Relaxed crystal structures

NbNiP (Pnma), relaxed in r2SCAN+rVV10:
{"group": "Pnma", "cell": {"a": 6.101, "b": 3.57, "c": 7.039}, "sites": [["Nb", "4c", 0.0208, 0.25, 0.167], ["Ni", "4c", 0.151, 0.25, 0.5684], ["P", "4c", 0.2843, 0.25, 0.8792]]}

Mg4Rh7P6 (Im-3m), relaxed in r2SCAN+rVV10:
{"group": "Im-3m", "cell": {"a": 7.829}, "sites": [["Mg", "8c", 0.25, 0.25, 0.25], ["Rh", "2a", 0, 0, 0], ["Rh", "12d", 0.25, 0, 0.5], ["P", "12e", 0.3192, 0, 0]]}

ThNi2P2 (P4/nmm), relaxed in r2SCAN+rVV10:
{"group": "P4/nmm", "origin": 2, "cell": {"a": 4.094, "c": 8.936}, "sites": [["Th", "2c", 0.25, 0.25, 0.2466], ["Ni", "2a", 0.75, 0.25, 0], ["Ni", "2c", 0.25, 0.25, 0.6109], ["P", "2b", 0.75, 0.25, 0.5], ["P", "2c", 0.25, 0.25, 0.8725]]}

Sr2Rh7P6 (P-421m), relaxed in r2SCAN+rVV10:
{"group": "P-42_1m", "cell": {"a": 11.086, "c": 4.089}, "sites": [["Sr", "4e", 0.1611, 0.6611, 0.2494], ["Rh", "2a", 0, 0, 0], ["Rh", "4e", 0.3473, 0.8473, 0.7371], ["Rh", "8f", 0.0373, 0.2234, 0.7545], ["P", "4e", 0.4276, 0.9276, 0.2349], ["P", "8f", 0.1117, 0.1422, 0.2748]]}

Ca4Pd5P5 (Cmcm), relaxed in r2SCAN+rVV10:
{"group": "Cmcm", "cell": {"a": 4.073, "b": 31.118, "c": 8.126}, "sites": [["Ca", "8f", 0, 0.1939, 0.0056], ["Ca", "8f", 0, 0.4203, 0.5016], ["Pd", "4a", 0, 0, 0], ["Pd", "4c", 0, 0.1194, 0.25], ["Pd", "4c", 0, 0.4998, 0.25], ["Pd", "4c", 0, 0.7346, 0.25], ["Pd", "4c", 0, 0.8789, 0.25], ["P", "4c", 0, 0.0449, 0.25], ["P", "4c", 0, 0.271, 0.25], ["P", "4c", 0, 0.3422, 0.25], ["P", "4c", 0, 0.6579, 0.25], ["P", "4c", 0, 0.954, 0.25]]}

LiFeP (P4/nmm), relaxed in rev-vdW-DF2:
{"group": "P4/nmm", "origin": 2, "cell": {"a": 3.67, "c": 5.827}, "sites": [["Li", "2c", 0.25, 0.25, 0.3465], ["Fe", "2a", 0.75, 0.25, 0], ["P", "2c", 0.25, 0.25, 0.7903]]}

Ca4Rh5P5 (Cmcm), relaxed in r2SCAN+rVV10:
{"group": "Cmcm", "cell": {"a": 3.976, "b": 30.435, "c": 8.157}, "sites": [["Ca", "8f", 0, 0.1938, -0.0011], ["Ca", "8f", 0, 0.4212, 0.4977], ["Rh", "4a", 0, 0, 0], ["Rh", "4c", 0, 0.1202, 0.25], ["Rh", "4c", 0, 0.5012, 0.25], ["Rh", "4c", 0, 0.7313, 0.25], ["Rh", "4c", 0, 0.879, 0.25], ["P", "4c", 0, 0.0453, 0.25], ["P", "4c", 0, 0.2688, 0.25], ["P", "4c", 0, 0.3428, 0.25], ["P", "4c", 0, 0.6551, 0.25], ["P", "4c", 0, 0.9545, 0.25]]}
